Relaxed structures from a DFT study of interstitial C at the Si core of the basal 30° Shockley partial in SiC (P63mc)

They can include metastable forms and reference structures, such as a clean host or a free molecule. Learned potentials proposed many of the starting structures, and made any amorphous part.

The defect in the dipole's cell (C449Si448, charge -1, net moment 0.9 μB), relaxed in r2SCAN:
897
Lattice="19.1785 -20.1684 -0.681 18.2296 20.1684 0.7312 0 0 12.3107" pbc="T T T"
C 20.704 -0.312 0.017
Si 11.866 0.265 0.047
Si 17.143 0.311 0.036
Si 20.815 -2.201 0.139
C 15.393 -0.33 0.09
C 17.273 -17.956 0.183
Si 20.837 -17.331 0.188
C 20.891 -15.441 0.245
C 20.895 -5.353 0.244
Si 19.104 -4.729 0.232
C 19.049 -2.834 0.163
C 24.429 -2.801 0.19
Si 15.489 -2.219 0.196
Si 26.216 -2.155 0.226
C 15.557 -15.431 0.284
Si 19.118 -14.809 0.257
C 19.145 -12.912 0.293
C 24.504 -12.927 0.314
Si 15.591 -12.287 0.328
Si 20.929 -12.291 0.293
C 15.594 -10.401 0.327
C 20.934 -10.397 0.303
Si 17.371 -9.771 0.304
Si 22.715 -9.764 0.323
C 17.361 -7.878 0.286
C 22.705 -7.862 0.317
Si 15.582 -7.261 0.301
Si 20.918 -7.245 0.285
C 15.561 -5.375 0.274
Si 13.78 -4.756 0.313
Si 24.473 -4.699 0.28
C 13.74 -2.863 0.277
Si 10.247 -2.318 0.336
C 13.811 -12.899 0.37
C 10.257 -10.393 0.432
C 26.289 -10.404 0.382
Si 12.037 -9.775 0.379
Si 28.071 -9.768 0.446
C 12.032 -7.892 0.358
Si 10.252 -7.286 0.419
Si 26.283 -7.215 0.388
C 10.248 -5.414 0.422
C 26.276 -5.307 0.356
C 28.065 -7.857 0.469
Si 8.477 -4.785 0.495
Si 29.882 -4.683 0.532
C 8.485 -2.907 0.532
C 31.664 -5.346 0.585
C 29.907 -2.786 0.581
Si 4.996 -2.221 0.645
Si 8.664 0.249 0.588
Si 30.152 0.417 0.634
C 3.218 -2.846 0.658
Si 31.719 -2.195 0.673
C 5.073 -0.328 0.742
C 31.842 -0.298 0.813
Si 3.324 0.314 0.769
Si 35.415 0.325 0.826
C 3.427 2.203 0.866
Si 7.05 2.787 0.932
C 8.848 2.115 0.985
C 30.233 2.274 1.002
Si 33.746 2.848 0.954
C 7.092 4.685 0.993
Si 5.304 5.337 0.961
Si 7.113 7.859 1.04
Si 10.698 5.296 1.12
Si 32.026 5.38 1.071
C 10.691 7.211 1.122
Si 28.498 2.942 1.16
C 28.488 4.804 1.18
C 26.711 7.291 1.241
Si 12.472 7.853 1.204
Si 28.491 7.902 1.18
C 12.465 9.753 1.212
Si 24.927 10.397 1.231
C 24.928 12.278 1.224
Si 12.468 12.928 1.24
C 24.986 2.259 1.338
C 12.498 4.684 1.258
C 23.18 4.753 1.333
Si 16.077 5.35 1.329
Si 21.403 5.373 1.35
Si 26.715 5.413 1.253
C 16.053 7.245 1.284
C 21.384 7.264 1.314
Si 17.828 7.876 1.306
Si 23.155 7.894 1.289
C 17.818 9.765 1.291
C 23.15 9.774 1.268
Si 14.247 10.392 1.258
Si 19.596 10.399 1.292
C 14.25 12.292 1.276
C 19.602 12.292 1.297
Si 17.825 12.916 1.304
Si 23.157 12.908 1.269
C 17.85 14.805 1.332
C 23.172 14.79 1.298
Si 16.077 15.44 1.328
Si 21.408 15.431 1.332
C 14.34 2.189 1.424
C 19.704 2.215 1.436
Si 12.523 2.786 1.353
Si 17.916 2.837 1.432
Si 23.214 2.868 1.385
C 17.865 4.726 1.363
C 16.128 17.335 1.386
Si 17.918 17.966 1.406
C 23.33 -0.3 1.532
C 28.682 -0.207 1.5
Si 19.803 0.32 1.542
Si 25.05 0.367 1.458
C 17.998 19.859 1.485
C 18.056 -0.322 1.58
Si 14.45 0.298 1.603
C 19.933 -17.958 1.711
Si 18.169 -17.327 1.73
C 16.391 -2.846 1.735
C 21.723 -2.824 1.701
Si 18.147 -2.211 1.69
Si 23.494 -2.187 1.696
C 12.662 -0.352 1.695
C 18.22 -15.437 1.79
Si 16.452 -14.805 1.822
Si 21.795 -14.817 1.794
C 21.822 -12.916 1.829
Si 18.256 -12.29 1.836
C 18.261 -10.4 1.841
Si 20.04 -9.768 1.839
C 14.694 -7.88 1.849
C 20.03 -7.871 1.825
Si 18.248 -7.253 1.818
C 18.224 -5.364 1.783
C 23.578 -5.337 1.821
Si 16.44 -4.739 1.795
Si 21.779 -4.72 1.778
C 27.142 -2.763 1.834
Si 12.826 -2.234 1.808
C 16.476 -12.91 1.858
Si 12.928 -12.274 1.918
Si 23.609 -12.295 1.851
C 12.928 -10.396 1.91
C 23.611 -10.397 1.868
Si 14.704 -9.771 1.869
Si 25.394 -9.762 1.912
C 25.386 -7.851 1.918
Si 12.913 -7.266 1.885
Si 23.597 -7.233 1.86
C 12.893 -5.379 1.868
Si 11.112 -4.758 1.944
Si 27.174 -4.67 1.912
Si 9.365 -9.776 1.979
C 9.361 -7.9 1.964
Si 7.588 -7.277 2.023
Si 28.963 -7.221 2.025
C 7.596 -5.402 2.044
C 28.967 -5.319 2.039
C 11.065 -2.832 1.95
Si 5.836 -4.75 2.102
Si 32.575 -4.718 2.146
Si 7.663 -2.259 2.114
Si 28.927 -2.094 2.102
C 5.874 -2.858 2.158
C 32.623 -2.818 2.205
Si 2.345 -2.207 2.207
Si 34.42 -2.197 2.249
C 7.826 -0.368 2.191
C 2.418 -0.314 2.284
C 34.499 -0.302 2.347
Si 0.664 0.322 2.304
Si 6.023 0.289 2.271
Si 32.732 0.339 2.385
C 6.126 2.175 2.438
Si 4.343 2.82 2.423
C 32.848 2.224 2.488
C 4.397 4.713 2.484
Si 9.78 2.727 2.615
Si 31.104 2.866 2.56
C 9.793 4.645 2.623
C 31.13 4.756 2.616
Si 8 5.309 2.556
C 8.01 7.221 2.584
C 27.59 2.385 2.734
Si 29.376 5.415 2.702
C 29.379 7.294 2.71
Si 9.793 7.849 2.651
C 9.787 9.755 2.675
Si 11.569 10.394 2.741
Si 27.489 0.581 2.846
Si 25.818 2.941 2.848
C 25.82 4.802 2.815
Si 13.395 5.329 2.799
C 13.376 7.23 2.759
C 24.042 7.284 2.829
Si 15.154 7.866 2.81
Si 20.493 7.885 2.85
Si 25.819 7.902 2.784
C 15.144 9.758 2.803
C 20.486 9.77 2.831
C 25.816 9.776 2.763
Si 16.924 10.395 2.827
Si 22.262 10.402 2.811
C 11.567 12.3 2.764
C 16.93 12.291 2.838
C 22.267 12.289 2.81
Si 15.15 12.918 2.824
Si 20.494 12.915 2.837
C 11.607 2.135 2.895
C 22.351 2.23 2.945
C 15.192 4.713 2.869
C 20.526 4.736 2.901
Si 18.744 5.361 2.895
Si 24.047 5.402 2.857
C 18.721 7.255 2.852
C 15.174 14.809 2.851
C 20.515 14.8 2.865
Si 18.746 15.437 2.88
C 18.793 17.329 2.934
C 28.908 -0.393 3.021
C 25.913 -0.257 3.03
C 17.037 2.206 2.981
Si 15.238 2.824 2.953
Si 20.572 2.848 2.963
C 15.402 -0.334 3.135
C 20.691 -0.314 3.101
Si 17.148 0.31 3.094
Si 22.434 0.334 3.059
C 19.045 -2.835 3.244
Si 20.808 -2.202 3.22
C 17.272 -17.954 3.258
Si 20.839 -17.332 3.262
C 20.891 -15.441 3.322
Si 19.118 -14.809 3.334
C 15.562 -5.375 3.348
C 20.892 -5.355 3.324
Si 19.102 -4.73 3.311
C 13.741 -2.867 3.334
C 24.423 -2.794 3.276
Si 15.489 -2.223 3.261
Si 26.212 -2.139 3.305
Si 11.79 0.255 3.295
C 15.557 -15.429 3.36
C 13.811 -12.897 3.446
C 19.145 -12.911 3.37
C 24.502 -12.924 3.392
Si 15.591 -12.286 3.404
Si 20.929 -12.291 3.37
C 15.594 -10.401 3.402
C 20.933 -10.398 3.38
Si 17.371 -9.771 3.381
Si 22.715 -9.765 3.401
C 12.032 -7.892 3.435
C 17.362 -7.878 3.362
C 22.704 -7.863 3.395
Si 15.583 -7.261 3.378
Si 20.917 -7.246 3.363
C 26.272 -5.312 3.442
Si 13.781 -4.758 3.386
Si 24.47 -4.697 3.361
C 10.257 -10.39 3.51
C 26.288 -10.404 3.46
Si 12.038 -9.773 3.455
Si 28.071 -9.768 3.524
C 28.065 -7.857 3.547
Si 10.252 -7.287 3.487
Si 26.281 -7.217 3.47
C 10.246 -5.417 3.492
Si 8.474 -4.791 3.584
Si 29.896 -4.693 3.605
C 8.473 -2.918 3.643
C 29.934 -2.813 3.645
Si 10.227 -2.316 3.597
C 31.673 -5.357 3.661
C 3.219 -2.845 3.729
Si 4.997 -2.22 3.713
Si 31.723 -2.187 3.749
C 5.082 -0.327 3.785
Si 3.328 0.314 3.825
Si 8.592 0.263 3.837
C 31.836 -0.282 3.916
Si 35.417 0.326 3.896
C 3.43 2.202 3.94
Si 7.036 2.803 4.018
Si 33.746 2.851 4.031
Si 5.301 5.342 4.039
Si 30.104 0.409 4.114
C 8.813 2.138 4.081
C 30.208 2.282 4.121
C 7.084 4.695 4.072
Si 32.026 5.381 4.148
Si 7.112 7.859 4.117
C 10.218 -0.507 4.158
Si 10.699 5.297 4.194
C 10.692 7.211 4.198
Si 28.479 2.956 4.259
C 12.504 4.688 4.329
C 28.485 4.818 4.258
Si 26.711 5.422 4.335
C 26.71 7.298 4.319
Si 12.473 7.853 4.281
Si 28.49 7.906 4.258
C 12.465 9.753 4.289
C 23.15 9.776 4.347
Si 14.249 10.39 4.336
Si 24.927 10.399 4.309
C 24.929 12.28 4.301
Si 12.472 12.923 4.317
Si 23.157 12.909 4.345
C 24.983 2.264 4.417
Si 12.536 2.796 4.425
C 17.864 4.725 4.441
C 23.177 4.756 4.412
Si 16.075 5.348 4.408
Si 21.401 5.375 4.428
C 16.052 7.245 4.362
C 21.383 7.265 4.392
Si 17.827 7.876 4.384
Si 23.153 7.898 4.369
C 17.818 9.765 4.369
Si 19.596 10.399 4.371
C 14.253 12.288 4.353
C 19.602 12.292 4.375
Si 17.826 12.916 4.381
C 17.851 14.805 4.409
C 23.173 14.791 4.371
Si 16.078 15.441 4.404
Si 21.408 15.432 4.407
C 14.357 2.191 4.497
C 19.702 2.215 4.518
Si 17.913 2.835 4.512
Si 23.212 2.87 4.466
C 16.129 17.335 4.459
Si 17.918 17.966 4.482
C 23.321 -0.295 4.617
Si 19.792 0.319 4.626
Si 25.045 0.367 4.553
C 17.999 19.86 4.559
C 18.038 -0.321 4.662
Si 14.536 0.297 4.666
C 19.937 -17.959 4.787
Si 18.171 -17.328 4.806
C 16.38 -2.843 4.814
C 21.72 -2.824 4.78
Si 18.139 -2.21 4.77
Si 23.488 -2.183 4.776
C 12.847 -0.367 4.752
C 18.221 -15.437 4.866
Si 16.453 -14.803 4.899
Si 21.791 -14.813 4.872
C 16.476 -12.908 4.935
C 21.821 -12.914 4.907
Si 18.257 -12.289 4.914
Si 23.608 -12.295 4.929
C 18.261 -10.399 4.919
C 23.61 -10.397 4.947
Si 14.709 -9.775 4.947
Si 20.04 -9.769 4.917
C 14.705 -7.892 4.926
C 20.029 -7.871 4.904
Si 18.246 -7.253 4.896
Si 23.596 -7.234 4.938
C 12.926 -5.418 4.946
C 18.22 -5.364 4.861
C 23.576 -5.338 4.899
Si 16.434 -4.738 4.874
Si 21.778 -4.72 4.857
C 27.188 -2.731 4.901
Si 12.872 -2.261 4.882
Si 12.93 -12.27 4.996
C 12.93 -10.393 4.987
Si 25.394 -9.763 4.991
C 9.364 -7.892 5.043
C 25.385 -7.852 4.998
Si 12.93 -7.286 4.963
Si 11.152 -4.838 5.019
Si 27.187 -4.659 4.981
C 11.166 -3.009 5.02
Si 9.367 -9.772 5.058
Si 7.587 -7.279 5.103
Si 28.964 -7.223 5.102
C 7.588 -5.407 5.125
C 28.972 -5.321 5.114
Si 5.826 -4.756 5.181
Si 32.579 -4.721 5.219
C 5.841 -2.871 5.238
Si 7.599 -2.251 5.196
Si 29.029 -2.127 5.175
C 32.634 -2.824 5.278
Si 2.352 -2.207 5.284
Si 34.429 -2.199 5.324
C 7.614 -0.358 5.291
C 2.438 -0.314 5.359
C 34.529 -0.304 5.421
Si 0.674 0.321 5.379
Si 5.926 0.304 5.362
Si 32.78 0.337 5.453
C 6.102 2.188 5.519
Si 4.333 2.831 5.502
C 29.19 -0.25 5.6
C 32.854 2.228 5.564
Si 31.11 2.889 5.647
C 4.391 4.721 5.562
Si 8.002 5.309 5.633
Si 9.798 2.74 5.683
C 9.798 4.652 5.7
C 31.135 4.771 5.697
C 8.01 7.221 5.662
Si 9.793 7.848 5.728
C 27.591 2.375 5.797
Si 29.379 5.427 5.778
C 13.375 7.228 5.838
C 29.381 7.301 5.787
C 9.788 9.754 5.753
C 25.816 9.779 5.841
Si 11.569 10.393 5.818
C 11.569 12.299 5.841
C 10.243 -0.516 5.897
Si 25.836 2.93 5.923
C 25.821 4.799 5.892
Si 13.393 5.325 5.88
Si 24.051 5.401 5.935
C 18.722 7.255 5.93
C 24.043 7.284 5.906
Si 15.154 7.865 5.888
Si 20.494 7.885 5.928
Si 25.819 7.905 5.863
C 15.144 9.757 5.882
C 20.486 9.77 5.909
Si 16.925 10.394 5.905
Si 22.262 10.403 5.89
C 16.931 12.29 5.915
C 22.268 12.291 5.889
Si 15.151 12.916 5.901
Si 20.494 12.916 5.914
C 15.178 14.807 5.928
C 20.517 14.802 5.942
C 11.638 2.154 5.954
C 22.354 2.229 6.027
Si 15.234 2.823 6.034
Si 20.575 2.847 6.043
C 15.19 4.712 5.95
C 20.527 4.736 5.98
Si 18.745 5.361 5.973
Si 18.748 15.437 5.957
C 18.796 17.331 6.011
C 25.942 -0.285 6.064
Si 22.44 0.334 6.142
C 17.035 2.206 6.064
C 15.394 -0.33 6.247
C 20.696 -0.313 6.183
Si 11.866 0.265 6.202
Si 17.144 0.311 6.194
Si 27.597 0.551 6.167
C 17.277 -17.954 6.335
Si 20.837 -17.332 6.342
C 19.046 -2.835 6.321
C 24.425 -2.802 6.348
Si 20.81 -2.202 6.299
C 15.559 -15.427 6.438
C 20.891 -15.441 6.4
Si 19.118 -14.809 6.412
C 19.145 -12.912 6.448
Si 20.929 -12.291 6.448
C 17.362 -7.877 6.442
Si 20.917 -7.246 6.441
C 15.561 -5.375 6.43
C 20.893 -5.355 6.402
Si 19.102 -4.73 6.389
Si 24.471 -4.699 6.436
C 13.74 -2.863 6.433
Si 15.489 -2.219 6.352
Si 26.207 -2.142 6.36
C 13.812 -12.892 6.525
C 24.504 -12.927 6.47
Si 15.592 -12.284 6.483
C 15.595 -10.399 6.483
C 20.933 -10.398 6.459
C 26.289 -10.405 6.538
Si 12.038 -9.773 6.535
Si 17.372 -9.77 6.459
Si 22.715 -9.764 6.479
C 12.032 -7.892 6.514
C 22.704 -7.862 6.474
Si 15.582 -7.26 6.456
Si 26.284 -7.213 6.545
C 26.278 -5.301 6.513
Si 13.78 -4.756 6.469
Si 10.247 -2.318 6.491
C 10.258 -10.392 6.588
Si 28.071 -9.769 6.601
C 28.066 -7.857 6.624
Si 10.252 -7.286 6.575
C 10.248 -5.414 6.577
C 31.673 -5.352 6.737
Si 8.477 -4.785 6.65
Si 29.895 -4.697 6.679
C 8.485 -2.907 6.688
C 29.942 -2.806 6.724
Si 8.664 0.249 6.744
C 3.217 -2.845 6.813
Si 4.995 -2.221 6.8
Si 31.755 -2.192 6.822
C 5.073 -0.328 6.897
Si 3.324 0.314 6.923
C 31.904 -0.296 6.976
Si 35.43 0.325 6.974
C 3.427 2.202 7.021
Si 30.176 0.352 7.061
C 8.848 2.114 7.14
Si 7.05 2.787 7.087
Si 33.752 2.853 7.106
C 7.092 4.685 7.148
Si 5.304 5.337 7.117
C 30.218 2.256 7.18
Si 32.029 5.388 7.227
Si 7.113 7.859 7.195
Si 28.493 2.97 7.317
C 28.494 4.826 7.332
Si 10.698 5.296 7.276
C 10.691 7.211 7.278
Si 28.491 7.903 7.338
C 12.498 4.683 7.413
Si 26.715 5.418 7.41
C 16.053 7.245 7.439
C 26.711 7.296 7.396
Si 12.472 7.853 7.359
Si 23.155 7.895 7.447
C 12.465 9.753 7.367
C 17.818 9.764 7.447
C 23.15 9.775 7.425
Si 14.248 10.39 7.413
Si 19.596 10.399 7.448
Si 24.927 10.398 7.388
C 14.253 12.29 7.43
C 24.928 12.279 7.38
Si 12.472 12.924 7.394
Si 23.157 12.908 7.425
C 25.001 2.25 7.493
Si 12.523 2.786 7.509
Si 23.226 2.863 7.545
C 17.866 4.725 7.519
C 23.184 4.751 7.49
Si 16.077 5.349 7.485
Si 21.406 5.371 7.507
C 21.385 7.263 7.47
Si 17.828 7.876 7.462
C 19.603 12.291 7.453
Si 17.826 12.916 7.459
C 17.852 14.804 7.487
C 23.172 14.79 7.453
Si 16.079 15.439 7.482
Si 21.407 15.431 7.487
C 16.132 17.334 7.538
Si 25.082 0.35 7.621
C 14.34 2.189 7.58
C 19.705 2.215 7.596
Si 17.917 2.837 7.59
Si 17.921 17.966 7.559
C 18.008 19.859 7.636
C 18.057 -0.322 7.74
C 23.346 -0.298 7.701
Si 19.805 0.32 7.706
Si 18.147 -2.211 7.848
Si 14.45 0.298 7.759
C 19.935 -17.959 7.866
Si 18.172 -17.328 7.885
C 18.221 -15.437 7.945
Si 21.794 -14.817 7.949
C 18.223 -5.364 7.94
Si 21.78 -4.719 7.934
C 16.391 -2.846 7.892
C 21.727 -2.823 7.858
Si 23.5 -2.185 7.855
C 12.661 -0.352 7.85
Si 16.454 -14.804 7.977
C 16.477 -12.909 8.013
C 21.822 -12.916 7.985
Si 18.257 -12.289 7.992
Si 23.609 -12.295 8.006
C 18.262 -10.399 7.997
C 23.611 -10.397 8.024
Si 14.704 -9.77 8.025
Si 20.04 -9.768 7.995
C 14.694 -7.879 8.004
C 20.03 -7.871 7.982
Si 12.912 -7.266 8.041
Si 18.247 -7.253 7.974
Si 23.597 -7.232 8.017
C 12.893 -5.379 8.024
C 23.579 -5.336 7.977
Si 16.439 -4.739 7.951
C 27.207 -2.72 7.971
Si 12.826 -2.234 7.964
Si 12.928 -12.273 8.075
C 12.928 -10.395 8.065
Si 9.365 -9.777 8.135
Si 25.394 -9.761 8.067
C 9.361 -7.901 8.12
C 25.387 -7.849 8.073
Si 11.112 -4.758 8.1
Si 27.192 -4.656 8.055
C 11.065 -2.832 8.105
Si 7.588 -7.277 8.179
Si 28.964 -7.225 8.179
C 7.596 -5.402 8.2
C 28.975 -5.322 8.19
Si 5.836 -4.75 8.258
Si 32.581 -4.724 8.299
C 5.874 -2.857 8.314
Si 7.662 -2.258 8.269
Si 29.065 -2.16 8.26
C 7.825 -0.368 8.347
C 32.637 -2.829 8.359
Si 2.345 -2.207 8.363
Si 34.435 -2.2 8.404
C 2.42 -0.314 8.44
Si 6.022 0.289 8.426
C 29.295 -0.295 8.54
C 34.542 -0.306 8.501
Si 0.667 0.321 8.46
Si 32.795 0.334 8.529
Si 27.65 0.542 8.52
C 6.126 2.175 8.594
C 32.861 2.226 8.638
Si 4.343 2.819 8.578
C 4.397 4.713 8.639
Si 31.115 2.884 8.709
Si 8 5.308 8.712
C 8.01 7.221 8.739
Si 9.779 2.727 8.771
C 9.792 4.645 8.778
C 31.138 4.767 8.769
Si 9.793 7.849 8.806
C 9.788 9.755 8.831
C 27.63 2.359 8.884
Si 29.377 5.409 8.865
C 13.376 7.23 8.914
C 29.379 7.291 8.871
Si 25.821 7.899 8.942
C 25.816 9.774 8.92
Si 11.569 10.393 8.896
C 11.569 12.299 8.919
Si 25.863 2.912 9
C 15.191 4.713 9.024
C 25.832 4.785 8.967
Si 13.395 5.329 8.954
Si 24.059 5.392 9.012
C 18.722 7.254 9.008
C 24.046 7.278 8.983
Si 15.154 7.866 8.965
Si 20.495 7.883 9.006
C 15.144 9.758 8.959
C 20.486 9.769 8.987
Si 16.925 10.394 8.982
Si 22.262 10.401 8.968
C 16.931 12.29 8.993
C 22.267 12.289 8.967
Si 15.152 12.916 8.979
Si 20.494 12.915 8.992
C 15.178 14.806 9.006
C 20.515 14.8 9.02
Si 18.746 15.436 9.035
C 11.607 2.135 9.05
C 17.036 2.206 9.137
C 22.362 2.228 9.104
Si 15.238 2.824 9.108
Si 20.58 2.846 9.12
C 20.53 4.734 9.058
Si 18.747 5.36 9.051
C 18.793 17.329 9.09
C 26.07 -0.252 9.178
Si 22.46 0.333 9.224
C 15.401 -0.334 9.291
C 20.708 -0.311 9.264
Si 17.146 0.31 9.251
C 17.278 -17.956 9.415
Si 20.838 -17.333 9.419
C 19.049 -2.833 9.4
C 24.449 -2.789 9.423
Si 15.489 -2.223 9.417
Si 20.815 -2.2 9.377
Si 26.243 -2.126 9.445
C 15.56 -15.429 9.515
C 20.891 -15.441 9.478
Si 19.118 -14.81 9.49
C 19.145 -12.912 9.526
C 24.502 -12.924 9.547
Si 20.929 -12.291 9.525
C 20.934 -10.398 9.536
Si 17.371 -9.771 9.536
C 17.362 -7.878 9.518
Si 15.582 -7.261 9.534
Si 20.918 -7.245 9.519
C 15.561 -5.376 9.504
C 20.894 -5.353 9.48
Si 13.781 -4.758 9.541
Si 19.103 -4.729 9.467
Si 24.479 -4.692 9.512
C 13.741 -2.867 9.49
Si 11.79 0.255 9.451
C 13.814 -12.894 9.601
Si 15.592 -12.285 9.56
C 15.595 -10.4 9.557
C 26.289 -10.404 9.615
Si 12.037 -9.775 9.611
Si 22.715 -9.765 9.556
C 12.032 -7.893 9.591
C 22.704 -7.863 9.551
Si 10.252 -7.288 9.643
Si 26.286 -7.212 9.621
C 10.246 -5.417 9.648
C 26.282 -5.299 9.588
C 10.257 -10.393 9.666
Si 28.071 -9.768 9.679
C 28.067 -7.856 9.702
Si 8.474 -4.791 9.739
C 31.673 -5.354 9.816
Si 29.894 -4.705 9.76
C 8.472 -2.918 9.798
C 29.943 -2.818 9.805
Si 10.227 -2.316 9.752
C 3.218 -2.845 9.885
Si 4.997 -2.22 9.869
Si 31.753 -2.189 9.901
C 5.082 -0.327 9.941
C 31.894 -0.294 10.043
Si 3.327 0.314 9.982
Si 8.592 0.263 9.992
Si 30.156 0.372 10.021
Si 35.429 0.324 10.058
C 3.429 2.202 10.096
C 8.812 2.138 10.237
C 30.235 2.257 10.24
Si 7.035 2.803 10.173
Si 33.753 2.851 10.183
C 7.084 4.695 10.227
Si 5.301 5.342 10.195
C 10.217 -0.507 10.313
Si 10.699 5.297 10.35
Si 32.031 5.387 10.3
Si 7.112 7.859 10.272
Si 28.495 2.895 10.414
C 28.488 4.78 10.421
C 10.692 7.211 10.354
Si 12.473 7.853 10.437
Si 28.49 7.901 10.416
C 12.465 9.753 10.445
C 12.504 4.688 10.484
Si 26.72 5.402 10.489
C 16.052 7.245 10.517
C 21.387 7.262 10.548
C 26.713 7.285 10.475
Si 17.828 7.876 10.539
Si 23.158 7.892 10.524
C 17.818 9.764 10.525
C 23.151 9.773 10.502
Si 14.248 10.39 10.491
Si 19.596 10.399 10.526
Si 24.927 10.397 10.464
C 14.253 12.29 10.508
C 19.602 12.291 10.531
C 24.928 12.279 10.457
Si 12.472 12.923 10.472
Si 17.826 12.916 10.537
Si 23.158 12.908 10.5
C 23.173 14.791 10.526
C 25.012 2.257 10.569
Si 12.536 2.796 10.58
Si 23.234 2.862 10.619
C 17.864 4.724 10.596
C 23.187 4.749 10.566
Si 16.076 5.348 10.563
Si 21.408 5.371 10.584
C 17.851 14.804 10.566
Si 16.078 15.439 10.562
Si 21.408 15.432 10.562
C 16.13 17.333 10.62
Si 17.92 17.965 10.64
Si 25.149 0.371 10.698
C 14.356 2.191 10.652
C 19.703 2.214 10.671
Si 17.914 2.835 10.666
C 18.006 19.858 10.72
C 18.04 -0.32 10.816
C 23.39 -0.29 10.771
Si 14.534 0.297 10.821
Si 19.796 0.319 10.779
C 19.936 -17.959 10.945
C 21.734 -2.819 10.931
Si 18.141 -2.209 10.924
Si 23.51 -2.179 10.927
C 12.846 -0.367 10.907
Si 18.171 -17.329 10.965
C 18.221 -15.438 11.023
Si 21.791 -14.813 11.028
C 18.22 -5.363 11.017
Si 16.435 -4.738 11.029
Si 21.784 -4.717 11.01
C 16.381 -2.842 10.969
Si 12.871 -2.261 11.038
Si 16.452 -14.805 11.056
C 16.476 -12.909 11.091
C 21.821 -12.913 11.063
Si 18.256 -12.29 11.07
Si 23.608 -12.295 11.085
C 12.928 -10.396 11.143
C 18.261 -10.4 11.074
C 23.611 -10.397 11.102
Si 14.708 -9.777 11.102
Si 20.04 -9.768 11.072
Si 25.394 -9.761 11.144
C 14.704 -7.893 11.082
C 20.029 -7.871 11.059
C 25.387 -7.85 11.149
Si 12.929 -7.286 11.118
Si 18.246 -7.252 11.051
Si 23.598 -7.232 11.092
C 12.926 -5.419 11.101
C 23.581 -5.336 11.05
Si 27.189 -4.658 11.137
C 27.199 -2.727 11.058
Si 12.928 -12.275 11.152
Si 9.366 -9.773 11.213
C 9.364 -7.893 11.198
Si 11.152 -4.838 11.174
C 11.165 -3.009 11.175
Si 7.587 -7.279 11.257
Si 28.964 -7.223 11.259
C 7.588 -5.407 11.28
C 28.972 -5.321 11.27
Si 5.826 -4.756 11.336
Si 29.044 -2.143 11.319
Si 32.575 -4.721 11.38
C 5.842 -2.871 11.393
C 32.625 -2.825 11.442
Si 7.599 -2.251 11.351
Si 2.352 -2.207 11.441
C 7.613 -0.358 11.446
C 29.208 -0.256 11.401
Si 34.426 -2.201 11.485
C 2.437 -0.314 11.517
Si 0.674 0.32 11.54
Si 5.926 0.304 11.517
C 34.525 -0.306 11.582
Si 32.776 0.334 11.599
C 6.102 2.188 11.674
C 32.86 2.224 11.717
Si 4.333 2.831 11.658
C 4.391 4.721 11.717
Si 9.798 2.74 11.839
Si 31.122 2.891 11.773
C 31.139 4.77 11.841
Si 8.002 5.309 11.788
C 8.01 7.221 11.817
C 9.798 4.653 11.855
Si 29.376 5.41 11.932
C 29.379 7.29 11.944
Si 9.793 7.849 11.884
C 9.788 9.754 11.908
C 27.617 2.275 11.99
C 25.835 4.774 12.049
Si 13.393 5.326 12.035
C 13.375 7.228 11.993
Si 15.153 7.865 12.043
Si 25.822 7.899 12.017
C 15.143 9.758 12.037
C 25.817 9.775 11.996
Si 11.569 10.393 11.974
Si 22.262 10.402 12.044
C 11.568 12.3 11.997
C 22.268 12.29 12.043
C 10.243 -0.516 12.053
C 11.638 2.154 12.11
Si 25.863 2.896 12.084
C 15.19 4.712 12.105
C 20.529 4.735 12.133
Si 18.746 5.36 12.127
Si 24.061 5.388 12.089
C 18.722 7.254 12.085
C 24.048 7.275 12.062
Si 20.495 7.884 12.082
C 20.486 9.769 12.064
Si 16.924 10.395 12.06
C 16.93 12.291 12.071
Si 15.15 12.917 12.057
Si 20.494 12.916 12.07
C 15.175 14.808 12.085
C 20.517 14.801 12.098
Si 18.748 15.437 12.113
C 17.034 2.206 12.218
C 22.358 2.228 12.175
Si 15.234 2.823 12.188
Si 20.577 2.846 12.194
C 18.796 17.33 12.169
C 26.015 -0.273 12.284
Si 22.454 0.333 12.281
Si 27.728 0.412 12.283
